Relaxed structures from a DFT study of the aqueous cleavage of the Ga-N bond of [Ga(OH)3-NH2]⁻ (a cluster model of GaN in an alkali) by water; 3 further explicit waters, hydrolysis

They can include metastable forms and fragments. Learned potentials proposed many of the starting structures.

The reactants' complex (1 Ga, 13 H, 1 N and 7 O atoms, charge -1, singlet), relaxed in B3LYP-D4 in a continuum of water:
22
pbc="F F F"
O -0.133 0.71 1.691
Ga 0.92 0.784 0.099
O 2.196 2.167 -0.113
O 0.459 -0.222 -1.465
N -0.559 2.187 -0.605
O 2.138 -0.593 0.811
O -2.134 -0.713 -1.622
O 0.495 -2.737 1.105
O -1.966 -1.214 1.138
H -1.496 1.776 -0.615
H 3.062 1.85 0.181
H 0.916 -1.075 -1.434
H -0.603 3.021 -0.015
H -0.363 2.504 -1.558
H 2.845 -0.784 0.177
H 1.127 -1.974 0.99
H -1.141 -0.549 -1.617
H -2.259 -1.502 -2.169
H -0.388 -2.311 1.111
H 0.369 0.235 2.369
H -1.354 -0.463 1.367
H -2.13 -1.095 0.176

The products' complex (1 Ga, 13 H, 1 N and 7 O atoms, charge -1, singlet), relaxed in B3LYP-D4 in a continuum of water:
22
pbc="F F F"
O 2.275 2.721 -1.401
Ga 1.084 1.385 -0.888
O -0.019 1.84 0.547
O -2.413 0.517 0.555
N -0.631 -1.373 2.507
O -1.484 -1.263 -1.461
O 2.119 -0.081 -0.365
O 0.55 -2.26 0.159
O -0.153 0.989 -2.235
H -0.793 -1.709 -0.914
H -1.564 1.025 0.594
H -2.225 -0.167 -0.125
H -0.012 -0.796 3.081
H -1.365 -0.755 2.147
H 0.452 1.793 1.392
H -1.01 -0.474 -1.829
H 1.169 -1.516 -0.052
H 2.86 -0.233 -0.969
H 1.809 3.462 -1.815
H 0.153 -1.997 1.039
H -1.078 -2.042 3.137
H 0.276 0.931 -3.102
